Relaxed crystal structures

TaRu3 (P-6m2), relaxed in r2SCAN:
{"group": "P-6m2", "cell": {"a": 2.754, "c": 8.909}, "sites": [["Ta", "1a", 0, 0, 0], ["Ru", "1b", 0, 0, 0.5], ["Ru", "2h", "1/3", "2/3", 0.2661]]}

TaCo3 (R-3m), relaxed in r2SCAN:
{"group": "R-3m", "cell": {"a": 5.129, "c": 18.711}, "sites": [["Ta", "3a", 0, 0, 0], ["Ta", "6c", 0, 0, 0.218], ["Co", "9e", 0.5, 0, 0], ["Co", "18h", 0.1753, 0.8247, 0.1102]]}

TaCo3 (R-3m), relaxed in PBEsol:
{"group": "R-3m", "cell": {"a": 5.092, "c": 18.514}, "sites": [["Ta", "3a", 0, 0, 0], ["Ta", "6c", 0, 0, 0.2187], ["Co", "9e", 0.5, 0, 0], ["Co", "18h", 0.176, 0.824, 0.1101]]}

Ta5B6 (Cmmm), relaxed in r2SCAN:
{"group": "Cmmm", "cell": {"a": 3.142, "b": 22.657, "c": 3.288}, "sites": [["Ta", "2a", 0, 0, 0], ["Ta", "4i", 0, 0.3857, 0], ["Ta", "4j", 0, 0.1943, 0.5], ["B", "4i", 0, 0.2733, 0], ["B", "4j", 0, 0.0825, 0.5], ["B", "4j", 0, 0.4604, 0.5]]}

TaCoB2 (Pnma), relaxed in r2SCAN:
{"group": "Pnma", "cell": {"a": 5.902, "b": 3.141, "c": 8.107}, "sites": [["Ta", "4c", 0.1372, 0.25, 0.1325], ["Co", "4c", 0.4919, 0.25, 0.8863], ["B", "4c", 0.1641, 0.25, 0.8293], ["B", "4c", 0.232, 0.25, 0.4246]]}

TaSb2 (C2/m), relaxed in r2SCAN:
{"group": "C2/m", "cell": {"a": 10.271, "b": 3.69, "c": 8.356, "beta": 120.48}, "sites": [["Ta", "4i", 0.151, 0, 0.1893], ["Sb", "4i", 0.1483, 0, 0.5347], ["Sb", "4i", 0.4048, 0, 0.11]]}

Ta3Ge (I-4), relaxed in r2SCAN:
{"group": "I-4", "cell": {"a": 10.354, "c": 5.157}, "sites": [["Ta", "8g", 0.0152, 0.1441, 0.2404], ["Ta", "8g", 0.084, 0.5986, 0.0205], ["Ta", "8g", 0.1893, 0.7151, 0.4903], ["Ge", "8g", 0.0271, 0.2093, 0.7366]]}

TaV2 (Fd-3m), relaxed in r2SCAN:
{"group": "Fd-3m", "origin": 2, "cell": {"a": 7.099}, "sites": [["Ta", "8a", 0.125, 0.125, 0.125], ["V", "16d", 0.5, 0.5, 0.5]]}
